Relaxed point defects in Hf2GaN (P63/mmc)

Each is one defect in a periodic cell, named by the atoms that it adds and removes. Nearby atoms may have rearranged, and its site needn't be the most stable one. Unless it was free, the lattice is the bulk crystal's, which may come from another functional.

Rh in place of one Hf atom (Ga18Hf35N18Rh), relaxed in r2SCAN:
72
Lattice="-9.6138 0 0 4.8069 -8.3258 0 0 0 13.8295" pbc="T T T"
N 0 -5.548 0.008
N -1.6 -2.777 0.008
N 1.6 -2.777 0.008
Hf -3.208 -7.399 1.243
Hf 3.208 -7.399 1.243
Hf -4.807 -4.63 1.243
Hf 0 -7.404 1.269
Hf -1.607 -4.628 1.263
Hf 1.607 -4.628 1.263
Hf -6.406 -1.849 1.269
Hf -3.207 -1.849 1.269
Hf 0 -1.844 1.263
Ga 0 -3.7 3.407
Ga -4.807 -6.476 3.452
Ga -1.628 -6.492 3.457
Ga 1.628 -6.492 3.457
Ga -6.382 -3.715 3.457
Ga -3.232 -3.715 3.457
Ga -8.01 -0.894 3.457
Ga -4.807 -0.925 3.461
Ga -1.603 -0.894 3.457
Hf 0 -7.399 5.648
Hf -1.567 -4.605 5.604
Hf 1.567 -4.605 5.604
Hf -6.41 -1.851 5.648
Hf -3.203 -1.851 5.648
Hf 0 -1.891 5.604
Hf -3.236 -7.382 5.684
Hf 3.236 -7.382 5.684
Hf -4.807 -4.662 5.684
N -3.131 -5.508 6.817
N 3.131 -5.508 6.817
N 0 -0.085 6.817
N -1.619 -8.316 6.92
N 1.619 -8.316 6.92
N 0 -5.556 6.907
N -8.006 -2.772 6.907
N -4.807 -2.795 6.92
N -1.607 -2.772 6.907
Hf -1.657 -6.457 8.149
Hf 1.657 -6.457 8.149
Hf -6.398 -3.757 8.149
Hf -3.216 -3.757 8.149
Hf -8.055 -0.887 8.149
Hf -1.558 -0.887 8.149
Hf 0 -3.7 8.154
Hf -4.807 -0.925 8.156
Rh -4.807 -6.476 8.889
Ga -3.119 -7.45 10.385
Ga 3.119 -7.45 10.385
Ga 0 -7.387 10.352
Ga -1.593 -4.62 10.375
Ga 1.593 -4.62 10.375
Ga -4.807 -4.527 10.385
Ga -6.421 -1.857 10.352
Ga -3.192 -1.857 10.352
Ga 0 -1.86 10.375
Hf -4.807 -6.476 12.523
Hf -1.599 -6.474 12.572
Hf 1.599 -6.474 12.572
Hf -6.412 -3.699 12.572
Hf -3.202 -3.699 12.572
Hf 0 -3.7 12.582
Hf -8.012 -0.929 12.572
Hf -4.807 -0.925 12.557
Hf -1.602 -0.929 12.572
N -4.807 -8.319 13.814
N -6.404 -5.554 13.814
N -3.21 -5.554 13.814
N -4.807 -2.77 13.827
N -6.405 -0.003 13.827
N -3.209 -0.003 13.827

Rh in place of one Ga atom (Ga17Hf36N18Rh), relaxed in r2SCAN:
72
Lattice="-9.6138 0 0 4.8069 -8.3258 0 0 0 13.8295" pbc="T T T"
N 0.004 -5.55 0.006
N -8.007 -2.773 0.006
N -4.803 -2.769 0.031
N -1.6 -2.773 0.006
N -6.402 0 0.031
N -3.204 0 0.031
Hf -3.233 -7.381 1.234
Hf 3.24 -7.381 1.233
Hf -4.803 -4.66 1.233
Hf 0.004 -7.388 1.297
Hf -1.596 -4.622 1.257
Hf 1.603 -4.622 1.257
Hf -6.415 -1.853 1.298
Hf -3.192 -1.853 1.297
Hf 0.004 -1.851 1.257
Rh -4.803 -6.473 3.459
Ga -1.739 -6.443 3.459
Ga 1.748 -6.444 3.459
Ga -6.361 -3.836 3.459
Ga -3.245 -3.836 3.459
Ga 0.003 -3.698 3.459
Ga -4.803 -0.923 3.459
Ga -8.104 -0.816 3.459
Ga -1.502 -0.815 3.459
Hf 0.003 -7.389 5.62
Hf -6.415 -1.853 5.62
Hf -3.192 -1.853 5.62
Hf -3.233 -7.381 5.684
Hf 3.239 -7.381 5.684
Hf -4.804 -4.66 5.684
Hf -1.596 -4.622 5.66
Hf 1.603 -4.622 5.66
Hf 0.003 -1.851 5.66
N -3.186 -5.54 6.925
N 0.003 -5.55 6.911
N 3.192 -5.539 6.925
N -8.007 -2.773 6.911
N -4.804 -2.77 6.886
N -1.6 -2.773 6.911
N -6.403 0 6.886
N -3.205 0 6.886
N 0.003 -0.016 6.925
Hf -4.804 -6.474 8.191
Hf -1.593 -6.478 8.181
Hf 1.6 -6.478 8.181
Hf -6.405 -3.691 8.181
Hf -3.202 -3.691 8.181
Hf 0.003 -3.698 8.177
Hf -8.001 -0.926 8.181
Hf -4.804 -0.923 8.152
Hf -1.606 -0.926 8.181
Ga -3.192 -7.404 10.373
Ga 0.003 -7.419 10.373
Ga 3.199 -7.404 10.373
Ga -4.804 -4.612 10.373
Ga -1.603 -4.626 10.373
Ga 1.61 -4.626 10.373
Ga -6.388 -1.838 10.373
Ga -3.219 -1.838 10.373
Ga 0.003 -1.843 10.373
Hf -4.803 -6.474 12.556
Hf -1.593 -6.478 12.566
Hf 1.6 -6.478 12.566
Hf -6.405 -3.691 12.566
Hf -3.202 -3.691 12.566
Hf 0.004 -3.698 12.57
Hf -8.001 -0.926 12.566
Hf -4.803 -0.923 12.595
Hf -1.606 -0.926 12.566
N -3.185 -5.539 13.822
N 3.192 -5.539 13.822
N 0.004 -0.016 13.822

Rh in place of one N atom (Ga18Hf36N17Rh), relaxed in r2SCAN:
72
Lattice="-9.6138 0 0 4.8069 -8.3258 0 0 0 13.8295" pbc="T T T"
Rh -4.802 -8.323 0.004
N -1.56 -8.324 0.001
N 1.567 -8.324 0.001
N -6.425 -5.515 0.001
N -3.182 -5.515 0.001
N -7.989 -2.807 0.001
N -4.804 -2.773 0.033
N -1.618 -2.807 0.001
Hf 0.003 -7.377 1.273
Hf -4.804 -4.636 1.251
Hf -1.58 -4.634 1.273
Hf 1.587 -4.634 1.273
Hf -6.417 -1.842 1.251
Hf -3.191 -1.842 1.251
Hf -3.04 -7.306 1.389
Hf 3.047 -7.306 1.387
Hf 0.003 -2.034 1.388
Ga -4.804 -6.443 3.49
Ga -1.499 -6.416 3.516
Ga 1.506 -6.417 3.515
Ga 0.003 -3.813 3.515
Ga -6.391 -3.69 3.456
Ga -3.216 -3.689 3.456
Ga -7.981 -0.939 3.49
Ga -4.803 -0.94 3.456
Ga -1.626 -0.939 3.49
Hf -3.201 -7.398 5.642
Hf 3.208 -7.399 5.643
Hf 0.003 -1.849 5.643
Hf 0.004 -7.405 5.671
Hf -4.803 -4.62 5.667
Hf -1.605 -4.62 5.671
Hf 1.611 -4.62 5.671
Hf -6.403 -1.85 5.667
Hf -3.204 -1.85 5.667
N -4.803 -8.324 6.916
N -1.61 -8.324 6.916
N 1.617 -8.324 6.916
N -6.4 -5.558 6.916
N -3.207 -5.558 6.916
N 0.004 -5.549 6.914
N -8.014 -2.764 6.916
N -4.803 -2.773 6.918
N -1.593 -2.764 6.916
Hf -4.803 -6.473 8.189
Hf -1.596 -6.472 8.165
Hf 1.603 -6.472 8.166
Hf -6.411 -3.702 8.161
Hf -3.195 -3.702 8.161
Hf 0.003 -3.702 8.166
Hf -8.008 -0.923 8.189
Hf -4.803 -0.917 8.161
Hf -1.599 -0.923 8.189
Ga -3.175 -7.384 10.342
Ga 3.182 -7.384 10.342
Ga -4.804 -4.509 10.317
Ga -6.307 -1.906 10.317
Ga -3.299 -1.905 10.317
Ga 0.003 -1.879 10.342
Ga 0.003 -7.382 10.376
Ga -1.584 -4.632 10.376
Ga 1.591 -4.632 10.376
Hf -4.804 -6.289 12.444
Hf -7.848 -1.016 12.444
Hf -1.758 -1.015 12.445
Hf -1.61 -6.48 12.581
Hf 1.616 -6.48 12.581
Hf -6.387 -3.688 12.559
Hf -3.22 -3.688 12.559
Hf 0.003 -3.686 12.581
Hf -4.803 -0.945 12.559
N 0.003 -5.549 13.799
